Relaxed structures from a DFT study of an O vacancy near the interface of nitrided SiO2 on Si(001)

They can include metastable forms and reference structures, such as a clean host or a free molecule. Learned potentials proposed many of the starting structures, and made any amorphous part.

A reaction's end (H7N9O78Si169), relaxed in r2SCAN:
263
Lattice="12.1738 0 0 0 12.1738 0 0.1774 0.0424 29.7856" pbc="T T T"
O 0.749 5.766 0.126
O 4.859 9.844 0.161
O 7.213 2.595 0.299
Si 10.694 11.72 0.335
Si 1.61 0.287 0.368
Si 4.035 5.38 0.545
Si 8.764 3.047 0.552
O 1.291 3.405 0.632
Si 10.766 7.876 0.601
Si 6.357 10.362 0.605
Si 5.78 1.914 0.659
Si 8.488 6.991 0.736
Si 3.413 9.276 0.716
Si 0.079 6.336 1.554
Si 9.791 1.26 1.732
Si 1.411 2.21 1.744
Si 10.943 9.874 1.808
Si 4.855 3.664 1.898
Si 8.614 4.96 1.888
Si 3.758 7.289 1.868
Si 7.348 8.645 1.902
Si 6.106 0.036 1.994
Si 2.42 10.935 1.963
Si 11.643 1.845 3.098
Si 10.563 5.44 3.09
Si 1.841 6.756 3.118
Si 8.026 0.617 3.214
Si 3.079 2.973 3.245
Si 6.738 4.323 3.196
Si 5.557 7.919 3.238
Si 9.165 9.287 3.244
Si 0.596 10.305 3.243
Si 4.244 11.642 3.292
Si 9.86 7.331 4.444
Si 0.038 0.03 4.526
Si 7.38 2.476 4.531
Si 11.057 3.651 4.522
Si 2.432 4.887 4.481
Si 6.151 6.108 4.596
Si 1.255 8.508 4.581
Si 4.901 9.762 4.564
Si 3.704 1.248 4.679
Si 8.581 11.03 4.658
Si 1.843 0.623 5.944
Si 5.573 1.865 5.943
Si 9.208 3.082 5.889
Si 0.665 4.285 5.908
Si 4.272 5.493 5.877
Si 8.029 6.726 5.866
Si 11.605 7.925 5.917
Si 3.089 9.137 5.922
Si 6.725 10.382 5.936
Si 10.433 11.619 5.957
Si 6.137 0.028 7.298
Si 9.807 1.272 7.286
Si 1.273 2.474 7.278
Si 4.921 3.697 7.271
Si 8.606 4.914 7.259
Si 0.051 6.109 7.275
Si 3.696 7.307 7.272
Si 7.379 8.538 7.254
Si 11.027 9.762 7.286
Si 2.476 10.96 7.28
Si 7.976 0.632 8.629
Si 11.635 1.876 8.64
Si 3.098 3.079 8.639
Si 6.756 4.322 8.616
Si 10.414 5.523 8.645
Si 1.876 6.716 8.647
Si 5.541 7.92 8.615
Si 9.189 9.159 8.633
Si 4.301 11.584 8.635
Si 0.678 10.348 8.659
Si 0.072 0.03 9.976
Si 3.686 1.24 9.978
Si 7.373 2.477 9.952
Si 11.06 3.71 9.987
Si 2.516 4.911 10.021
Si 6.156 6.131 10.018
Si 9.797 7.345 10.018
Si 1.269 8.523 10.036
Si 4.904 9.741 9.983
Si 8.564 10.975 9.991
Si 5.53 1.86 11.282
Si 9.225 3.09 11.283
Si 6.727 10.336 11.34
Si 10.414 11.591 11.304
Si 1.879 0.635 11.368
Si 0.696 4.307 11.383
Si 4.333 5.551 11.403
Si 7.98 6.731 11.391
Si 11.611 7.942 11.407
Si 3.092 9.142 11.394
Si 6.086 0.019 12.619
Si 9.854 1.273 12.611
Si 1.33 2.479 12.732
Si 4.993 3.678 12.668
Si 8.65 4.871 12.686
Si 10.968 9.804 12.72
Si 2.42 10.964 12.741
Si 12.247 6.113 12.771
Si 3.717 7.37 12.829
Si 7.325 8.538 12.771
Si 7.975 0.653 13.832
Si 11.652 1.852 14.045
Si 6.855 4.203 14.013
Si 4.276 11.578 14.027
Si 3.203 3.114 14.053
Si 10.435 5.436 14.118
Si 9.159 9.193 14.09
Si 0.556 10.422 14.14
Si 1.845 6.796 14.173
Si 5.554 7.925 14.243
Si 7.44 2.353 15.33
Si 8.526 11.136 15.299
Si 3.761 1.248 15.384
Si 2.596 4.941 15.43
Si 6.27 5.913 15.447
Si 9.803 7.307 15.365
Si 12.18 0.088 15.532
Si 11.065 3.606 15.501
Si 1.105 8.629 15.547
Si 4.946 9.884 15.541
Si 5.771 1.302 16.607
Si 10.103 0.024 16.696
Si 9.374 2.437 16.675
Si 0.917 3.926 16.715
Si 7.95 6.959 16.705
Si 3.049 9.108 16.746
Si 6.606 11.232 16.681
Si 1.865 0.952 16.751
Si 4.426 5.561 16.823
H 3.271 7.664 16.814
Si 11.368 8.099 16.891
O 7.225 8.458 16.991
H 10.738 9.447 16.977
O 1.408 2.451 17.268
H 4.669 6.926 17.302
H 5.616 1.866 17.974
O 0.736 4.922 17.992
O 2.296 0.047 18.055
O 8.982 3.224 18.108
N 9.94 11.365 18.246
O 4.197 4.821 18.286
N 7.173 10.796 18.336
N 2.964 9.562 18.446
O 0.389 10.528 18.398
Si 7.012 9.091 18.489
Si 1.921 10.857 18.854
Si 8.398 6.685 19.008
O 5.524 8.753 18.983
Si 8.446 11.669 19.094
Si 11.184 7.475 19.249
Si 11.17 10.601 19.216
O 8.158 1.097 19.292
O 8.096 8.275 19.4
Si 8.347 2.701 19.511
O 7.129 5.83 19.521
Si 4.017 8.714 19.537
Si 0.827 5.231 19.574
Si 3.791 5.503 19.716
N 9.934 6.214 19.674
O 3.676 7.128 19.695
O 0.41 6.799 19.766
O 6.875 3.294 19.91
O 2.315 4.965 20.142
N 10.947 9.031 20.051
O 11.857 4.341 20.297
O 11.303 11.719 20.405
O 1.941 11.047 20.457
Si 6.536 4.749 20.559
O 8.73 11.146 20.609
Si 10.341 4.803 20.702
O 4.944 4.981 20.733
N 9.368 3.303 20.794
O 3.968 9.503 20.959
Si 10.048 11.676 21.432
Si 2.908 10.528 21.646
Si 10.714 9.02 21.789
O 7.346 5.026 21.939
O 9.771 0.896 22.102
O 10.466 5.345 22.248
O 9.407 8.187 22.246
Si 9.284 2.41 22.311
O 3.531 11.874 22.285
O 10.453 10.498 22.435
O 12.019 8.476 22.584
O 2.156 9.693 22.79
O 7.823 2.267 23.042
O 5.861 0.494 23.085
O 10.372 3.008 23.331
Si 7.043 5.655 23.398
Si 10.979 4.487 23.529
O 5.447 5.522 23.481
Si 4.324 0.285 23.552
O 0.414 4.439 23.598
O 7.418 7.222 23.565
Si 0.926 9.092 23.623
Si 8.73 8.172 23.73
Si 6.986 1.236 23.991
O 2.884 5.242 24.001
O 3.849 1.739 24.138
O 8.378 9.658 24.303
O 7.79 4.783 24.542
O 7.937 0.094 24.576
Si 4.359 5.421 24.639
O 1.397 7.886 24.589
O 0.358 10.259 24.572
Si 1.561 4.636 24.71
H 9.657 7.541 24.664
O 4.169 11.376 24.745
O 10.372 5.031 24.92
O 10.29 11.448 25.09
O 6.172 1.95 25.238
Si 8.733 11.001 25.155
Si 4.609 2.439 25.423
O 1.871 3.284 25.536
O 4.639 4.062 25.477
O 4.5 6.775 25.513
Si 8.973 4.634 25.645
Si 11.658 10.909 25.748
O 1.079 5.636 25.863
O 5.359 9.371 25.91
Si 0.872 7.209 25.962
O 9.045 3.132 26.248
O 11.476 7.425 26.232
Si 4.357 10.636 26.152
Si 5.249 7.843 26.476
O 0.355 12.042 26.495
O 2.97 9.989 26.711
O 8.359 10.762 26.707
O 6.723 7.328 26.811
N 3.757 2.028 26.885
O 8.717 5.642 26.861
O 11.247 9.871 26.91
Si 2.28 2.926 27.066
O 1.676 7.771 27.232
O 9.194 8.193 27.259
Si 10.794 8.394 27.325
O 4.846 11.735 27.257
O 10.788 1.478 27.47
Si 8.137 6.996 27.494
Si 9.388 2.26 27.58
O 1.14 2.023 27.73
Si 2.849 8.727 27.733
Si 12.236 0.84 27.761
H 7.258 1.343 27.779
O 4.275 7.939 27.772
N 8.223 1.046 27.852
Si 4.201 0.84 28.043
O 2.339 4.239 28.04
Si 8.436 11.547 28.121
O 9.536 3.308 28.828
O 11.332 8.082 28.802
O 9.856 11.327 28.898
O 2.938 0.412 28.967
O 5.336 1.484 29.002
O 7.289 10.847 29.022
O 7.93 6.78 29.068
H 5.123 5.62 29.172
O 2.546 9.185 29.24
N 0.206 0.106 29.346
Si 2.093 4.696 29.596

A reaction's end (H5N9O78Si169), relaxed in r2SCAN:
261
Lattice="12.1738 0 0 0 12.1738 0 0.1774 0.0424 29.7856" pbc="T T T"
O 0.742 5.77 0.13
O 4.863 9.846 0.166
O 7.215 2.59 0.303
Si 10.697 11.72 0.326
Si 1.612 0.29 0.36
Si 8.764 3.047 0.553
O 1.285 3.411 0.64
Si 4.029 5.383 0.551
Si 10.766 7.882 0.583
Si 6.361 10.363 0.606
Si 5.781 1.913 0.663
Si 8.484 6.999 0.716
Si 3.416 9.279 0.72
Si 0.07 6.343 1.556
Si 9.791 1.257 1.73
Si 1.41 2.207 1.745
Si 10.942 9.874 1.804
Si 4.853 3.663 1.9
Si 8.609 4.967 1.877
Si 3.753 7.291 1.875
Si 7.347 8.642 1.902
Si 6.103 0.035 1.999
Si 2.416 10.938 1.962
Si 11.641 1.84 3.099
Si 10.555 5.443 3.088
Si 1.835 6.756 3.123
Si 8.026 0.616 3.214
Si 3.078 2.969 3.249
Si 6.737 4.324 3.194
Si 5.555 7.918 3.243
Si 9.164 9.284 3.244
Si 0.593 10.302 3.244
Si 4.238 11.642 3.297
Si 9.854 7.328 4.449
Si 0.032 0.025 4.531
Si 7.377 2.475 4.532
Si 11.052 3.649 4.519
Si 2.427 4.882 4.486
Si 6.146 6.104 4.601
Si 1.249 8.507 4.588
Si 4.894 9.761 4.57
Si 3.698 1.246 4.689
Si 8.576 11.027 4.659
Si 5.573 1.86 5.95
Si 9.206 3.079 5.891
Si 0.658 4.276 5.913
Si 4.267 5.487 5.883
Si 8.023 6.721 5.873
Si 11.599 7.919 5.924
Si 3.083 9.135 5.931
Si 6.72 10.381 5.94
Si 1.832 0.621 5.956
Si 10.425 11.612 5.962
Si 6.139 0.024 7.311
Si 9.801 1.268 7.289
Si 1.254 2.468 7.299
Si 4.913 3.688 7.28
Si 8.598 4.904 7.267
Si 0.043 6.098 7.28
Si 3.689 7.301 7.279
Si 7.37 8.535 7.256
Si 11.017 9.755 7.292
Si 2.468 10.96 7.291
Si 7.983 0.631 8.644
Si 6.749 4.308 8.628
Si 5.536 7.914 8.62
Si 9.177 9.15 8.639
Si 4.297 11.584 8.645
Si 11.61 1.867 8.667
Si 3.09 3.067 8.65
Si 10.406 5.51 8.653
Si 1.866 6.706 8.651
Si 0.665 10.346 8.667
Si 0.063 0.021 10.001
Si 3.681 1.232 10.002
Si 7.358 2.464 9.978
Si 11.014 3.699 10.019
Si 2.501 4.899 10.027
Si 6.149 6.12 10.022
Si 9.781 7.332 10.017
Si 1.254 8.516 10.035
Si 4.901 9.737 9.986
Si 8.585 10.973 10.002
Si 5.521 1.849 11.32
Si 9.174 3.095 11.347
Si 6.734 10.355 11.325
Si 1.875 0.615 11.391
Si 0.676 4.276 11.381
Si 4.324 5.539 11.402
Si 7.972 6.712 11.401
Si 11.59 7.934 11.4
Si 3.081 9.131 11.387
Si 10.427 11.567 11.355
Si 9.833 1.258 12.638
Si 1.322 2.462 12.749
Si 4.979 3.682 12.694
Si 12.191 6.084 12.732
Si 7.355 8.562 12.722
Si 6.076 12.171 12.653
Si 8.557 4.872 12.781
Si 3.703 7.359 12.812
Si 11.012 9.77 12.782
Si 2.424 10.935 12.761
Si 7.95 0.664 13.871
Si 11.651 1.808 14.052
Si 3.201 3.098 14.069
Si 10.413 5.404 14.131
Si 1.802 6.718 14.104
Si 9.159 9.18 14.102
Si 4.264 11.534 14.066
Si 6.724 4.276 14.165
Si 5.578 8.001 14.154
Si 0.636 10.328 14.227
Si 8.511 11.123 15.317
Si 3.767 1.228 15.38
Si 7.4 2.365 15.383
Si 2.541 4.924 15.415
Si 9.782 7.277 15.373
Si 12.189 0.037 15.535
Si 11.065 3.561 15.506
Si 6.087 6.122 15.518
Si 1.223 8.46 15.61
Si 4.943 9.825 15.576
Si 5.754 1.262 16.645
Si 1.885 0.884 16.731
Si 9.374 2.408 16.679
Si 0.913 3.856 16.732
Si 4.045 6.217 16.743
Si 7.916 6.971 16.718
Si 6.601 11.195 16.718
Si 10.111 12.163 16.697
Si 3.263 8.64 16.832
Si 11.389 8.043 16.878
H 10.826 9.421 16.922
O 7.265 8.495 17.028
O 1.429 2.381 17.281
O 2.371 12.058 17.949
H 5.567 1.815 18.013
O 0.735 4.843 18.014
O 9.031 3.204 18.118
O 4.142 5.542 18.241
N 9.966 11.318 18.244
O 0.426 10.428 18.363
N 7.178 10.783 18.386
Si 7.05 9.078 18.541
N 3.025 9.357 18.463
Si 1.981 10.708 18.772
Si 8.419 6.662 19.011
O 5.578 8.658 19.047
Si 8.482 11.644 19.108
Si 11.194 7.451 19.236
Si 11.215 10.557 19.2
O 8.208 1.074 19.294
O 8.148 8.254 19.425
Si 8.388 2.677 19.513
O 7.154 5.811 19.528
Si 0.845 5.215 19.579
N 9.956 6.183 19.671
O 0.432 6.785 19.731
Si 4.106 8.756 19.689
Si 3.79 5.688 19.813
O 6.907 3.26 19.883
N 10.976 9.003 20.048
O 2.347 5.009 20.132
O 3.714 7.262 20.188
O 11.891 4.34 20.344
O 1.988 11.001 20.365
O 11.36 11.686 20.381
Si 6.546 4.709 20.527
O 4.946 4.903 20.633
O 8.778 11.135 20.624
Si 10.361 4.787 20.715
N 9.396 3.283 20.802
O 4.13 9.742 20.98
Si 10.112 11.661 21.422
Si 2.926 10.624 21.626
Si 10.758 9.001 21.786
O 7.327 4.972 21.926
O 9.852 0.885 22.093
O 9.452 8.173 22.248
Si 9.316 2.382 22.315
O 10.457 5.335 22.261
O 3.419 12.01 22.293
O 10.512 10.483 22.427
O 12.068 8.463 22.578
O 2.184 9.724 22.735
O 7.847 2.213 23.024
O 5.819 0.515 23.077
O 10.377 3 23.351
Si 7.045 5.635 23.372
Si 10.979 4.484 23.543
O 5.446 5.527 23.458
O 7.439 7.2 23.518
Si 4.276 0.351 23.551
O 0.415 4.446 23.604
Si 0.971 9.119 23.599
Si 8.75 8.146 23.718
Si 6.974 1.217 23.979
O 2.899 5.236 23.99
O 3.844 1.807 24.151
O 8.398 9.63 24.298
O 7.79 4.767 24.522
O 0.379 10.286 24.54
O 7.898 0.05 24.561
Si 4.37 5.438 24.63
O 1.458 7.934 24.584
Si 1.571 4.646 24.704
H 9.654 7.502 24.664
O 4.115 11.42 24.726
O 10.37 5.027 24.934
Si 8.731 10.981 25.144
O 10.284 11.444 25.069
O 6.181 1.958 25.228
Si 4.628 2.475 25.436
O 1.871 3.301 25.543
O 4.667 4.097 25.493
O 4.511 6.803 25.486
Si 8.96 4.63 25.641
Si 11.665 10.92 25.719
O 1.109 5.668 25.844
Si 0.909 7.241 25.941
O 5.34 9.408 25.859
Si 4.338 10.669 26.125
O 9.033 3.132 26.249
O 11.509 7.451 26.2
Si 5.257 7.883 26.441
O 0.351 12.06 26.471
O 2.964 10.019 26.709
O 8.366 10.752 26.701
O 8.682 5.643 26.848
O 6.739 7.388 26.773
N 3.769 2.057 26.894
O 11.264 9.883 26.887
Si 2.281 2.939 27.07
O 1.696 7.787 27.228
O 9.222 8.188 27.232
O 4.847 11.758 27.231
Si 10.818 8.403 27.302
O 10.79 1.486 27.466
Si 8.138 7.017 27.471
Si 9.385 2.259 27.578
Si 12.238 0.844 27.75
O 1.148 2.022 27.727
O 4.297 7.977 27.747
Si 2.863 8.752 27.726
N 8.226 1.039 27.847
H 7.259 1.334 27.78
Si 4.206 0.853 28.039
O 2.328 4.25 28.046
Si 8.44 11.54 28.115
O 9.531 3.307 28.826
O 11.346 8.092 28.785
O 9.862 11.322 28.89
O 2.944 0.415 28.961
O 5.345 1.478 29.003
O 7.922 6.812 29.046
O 7.293 10.844 29.02
H 5.11 5.631 29.173
O 2.558 9.192 29.237
N 0.209 0.105 29.333
Si 2.086 4.701 29.603

A reaction's end (H7N9O78Si169), relaxed in HSE06:
263
Lattice="12.1738 0 0 0 12.1738 0 0.1774 0.0424 29.7856" pbc="T T T"
O 0.735 5.757 0.158
O 4.876 9.836 0.188
O 7.214 2.592 0.333
Si 10.701 11.732 0.339
Si 1.61 0.3 0.37
Si 8.762 3.049 0.571
Si 4.019 5.38 0.576
Si 10.766 7.886 0.603
Si 6.369 10.363 0.625
Si 5.779 1.916 0.676
O 1.284 3.404 0.666
Si 8.493 6.996 0.738
Si 3.425 9.277 0.732
Si 0.068 6.345 1.574
Si 9.793 1.262 1.747
Si 1.409 2.205 1.769
Si 10.944 9.883 1.815
Si 4.855 3.664 1.917
Si 8.612 4.966 1.898
Si 3.753 7.291 1.893
Si 7.351 8.642 1.917
Si 6.102 0.037 2.011
Si 2.42 10.94 1.964
Si 11.641 1.843 3.117
Si 10.558 5.448 3.102
Si 1.835 6.761 3.138
Si 8.027 0.618 3.225
Si 6.739 4.327 3.208
Si 3.081 2.97 3.265
Si 5.558 7.919 3.255
Si 9.168 9.289 3.253
Si 0.598 10.307 3.251
Si 4.237 11.645 3.306
Si 0.036 0.028 4.54
Si 7.382 2.477 4.541
Si 11.058 3.655 4.532
Si 2.432 4.887 4.494
Si 9.859 7.334 4.455
Si 6.15 6.108 4.611
Si 1.253 8.514 4.597
Si 4.897 9.765 4.575
Si 3.702 1.247 4.701
Si 8.579 11.031 4.667
Si 9.21 3.085 5.896
Si 0.666 4.281 5.921
Si 4.272 5.492 5.889
Si 8.03 6.726 5.876
Si 11.603 7.926 5.929
Si 3.089 9.14 5.936
Si 6.722 10.385 5.945
Si 1.837 0.625 5.963
Si 5.578 1.864 5.956
Si 10.429 11.617 5.968
Si 6.146 0.029 7.315
Si 9.808 1.275 7.291
Si 1.262 2.473 7.303
Si 4.919 3.694 7.282
Si 8.604 4.911 7.269
Si 0.051 6.105 7.281
Si 3.696 7.306 7.281
Si 7.376 8.54 7.256
Si 11.024 9.761 7.296
Si 2.476 10.964 7.295
Si 7.989 0.639 8.643
Si 6.754 4.316 8.627
Si 5.543 7.919 8.619
Si 9.183 9.156 8.635
Si 4.304 11.588 8.646
Si 11.618 1.873 8.665
Si 3.098 3.074 8.651
Si 10.415 5.516 8.65
Si 1.874 6.712 8.651
Si 0.674 10.351 8.668
Si 0.075 0.028 9.996
Si 3.691 1.24 9.998
Si 7.365 2.474 9.974
Si 11.026 3.706 10.014
Si 2.51 4.906 10.025
Si 6.155 6.127 10.021
Si 9.79 7.338 10.011
Si 1.264 8.521 10.032
Si 4.91 9.742 9.984
Si 8.593 10.98 9.994
Si 5.528 1.861 11.315
Si 9.185 3.103 11.335
Si 6.745 10.362 11.315
Si 10.437 11.571 11.341
Si 1.887 0.626 11.384
Si 0.686 4.284 11.377
Si 4.331 5.548 11.401
Si 7.983 6.718 11.392
Si 11.599 7.938 11.392
Si 3.09 9.136 11.382
Si 9.843 1.263 12.618
Si 6.09 12.182 12.639
Si 1.335 2.471 12.743
Si 4.981 3.691 12.692
Si 12.199 6.091 12.726
Si 7.372 8.571 12.707
Si 2.438 10.946 12.746
Si 8.571 4.878 12.768
Si 3.711 7.367 12.811
Si 11.024 9.776 12.766
Si 7.967 0.669 13.854
Si 11.658 1.81 14.029
Si 4.281 11.549 14.045
Si 3.203 3.114 14.074
Si 6.743 4.274 14.145
Si 10.421 5.412 14.124
Si 1.803 6.731 14.101
Si 5.596 8.01 14.135
Si 9.178 9.183 14.089
Si 0.648 10.34 14.204
Si 8.54 11.131 15.296
Si 3.781 1.233 15.368
Si 7.416 2.365 15.365
Si 2.54 4.945 15.425
Si 9.803 7.289 15.371
Si 12.203 0.046 15.51
Si 11.07 3.556 15.48
Si 6.123 6.127 15.483
Si 4.981 9.848 15.544
Si 1.237 8.489 15.592
Si 5.774 1.255 16.619
Si 1.895 0.886 16.709
Si 9.385 2.403 16.665
Si 0.899 3.849 16.728
Si 4.094 6.243 16.699
Si 7.93 6.977 16.703
Si 6.635 11.196 16.687
Si 10.132 12.169 16.68
Si 3.312 8.672 16.785
Si 11.405 8.059 16.879
H 10.814 9.425 16.942
O 7.26 8.491 17.012
O 1.439 2.379 17.254
H 1.844 6.754 17.693
O 2.364 12.06 17.93
H 5.59 1.804 17.988
O 0.63 4.777 18.034
O 9.043 3.192 18.104
O 4.184 5.555 18.193
N 9.988 11.329 18.227
H 1.854 7.215 18.28
N 3.055 9.373 18.426
O 0.442 10.404 18.365
N 7.203 10.783 18.353
Si 7.06 9.081 18.522
Si 1.996 10.71 18.755
Si 8.408 6.653 18.996
O 5.593 8.681 19.046
Si 8.499 11.649 19.08
Si 11.169 7.432 19.248
Si 11.222 10.544 19.187
O 8.21 1.074 19.27
O 8.149 8.245 19.401
Si 8.386 2.675 19.495
O 7.144 5.808 19.514
Si 0.808 5.177 19.588
N 9.935 6.166 19.665
Si 4.114 8.758 19.666
Si 3.788 5.684 19.754
O 0.364 6.733 19.802
O 6.904 3.26 19.853
N 10.965 8.994 20.041
O 2.342 5.004 20.06
O 3.71 7.258 20.131
O 2.014 11.002 20.346
O 11.875 4.301 20.376
O 11.374 11.669 20.367
Si 6.53 4.703 20.504
O 4.93 4.896 20.591
O 8.791 11.14 20.593
Si 10.346 4.775 20.72
N 9.375 3.281 20.797
O 4.117 9.712 20.978
Si 10.12 11.662 21.396
Si 2.926 10.61 21.619
Si 10.745 9.009 21.78
O 7.293 4.963 21.912
O 9.864 0.888 22.058
O 9.441 8.186 22.249
Si 9.313 2.373 22.303
O 10.442 5.324 22.263
O 3.427 11.985 22.298
O 10.498 10.491 22.411
O 12.052 8.479 22.577
O 2.164 9.725 22.724
O 7.855 2.187 23.023
O 5.813 0.508 23.075
O 10.377 2.989 23.337
O 5.432 5.541 23.45
Si 7.03 5.632 23.358
Si 10.966 4.473 23.544
O 7.438 7.191 23.503
Si 4.276 0.334 23.557
O 0.401 4.449 23.627
Si 0.952 9.133 23.598
Si 8.739 8.146 23.716
Si 6.968 1.205 23.977
O 2.89 5.249 23.997
O 3.833 1.784 24.158
O 8.38 9.621 24.313
O 7.772 4.763 24.509
O 0.368 10.304 24.537
O 7.878 0.036 24.57
Si 4.366 5.44 24.626
O 1.424 7.951 24.591
Si 1.566 4.658 24.715
H 9.646 7.502 24.658
O 4.129 11.406 24.735
O 10.342 5.01 24.928
O 10.266 11.431 25.072
O 6.171 1.953 25.216
Si 8.714 10.973 25.157
Si 4.621 2.469 25.43
O 4.663 4.089 25.469
O 4.525 6.793 25.495
O 1.877 3.32 25.555
Si 8.934 4.626 25.637
Si 11.647 10.916 25.721
O 1.117 5.684 25.853
O 5.332 9.403 25.887
Si 0.893 7.252 25.95
Si 4.337 10.671 26.142
O 11.495 7.43 26.224
O 9.013 3.138 26.268
Si 5.246 7.877 26.46
O 0.317 12.053 26.488
O 2.965 10.027 26.727
O 8.362 10.763 26.719
O 8.649 5.644 26.835
O 6.721 7.393 26.824
N 3.773 2.069 26.9
O 11.253 9.864 26.875
Si 2.282 2.944 27.078
O 1.673 7.816 27.231
O 9.211 8.177 27.239
O 4.832 11.769 27.242
Si 10.805 8.394 27.315
O 10.79 1.512 27.481
Si 8.129 7.01 27.489
Si 9.379 2.271 27.595
O 1.149 2.014 27.712
O 4.27 7.961 27.75
Si 2.853 8.757 27.736
Si 12.229 0.851 27.758
H 7.262 1.338 27.804
N 8.228 1.045 27.867
Si 4.203 0.868 28.049
O 2.321 4.238 28.074
Si 8.445 11.548 28.133
O 9.522 3.312 28.845
O 11.322 8.102 28.802
O 9.868 11.338 28.902
O 2.945 0.445 28.98
O 5.342 1.491 29.015
O 7.309 10.851 29.048
O 7.948 6.793 29.065
H 5.098 5.63 29.199
N 0.208 0.123 29.346
O 2.568 9.192 29.25
Si 2.078 4.693 29.628
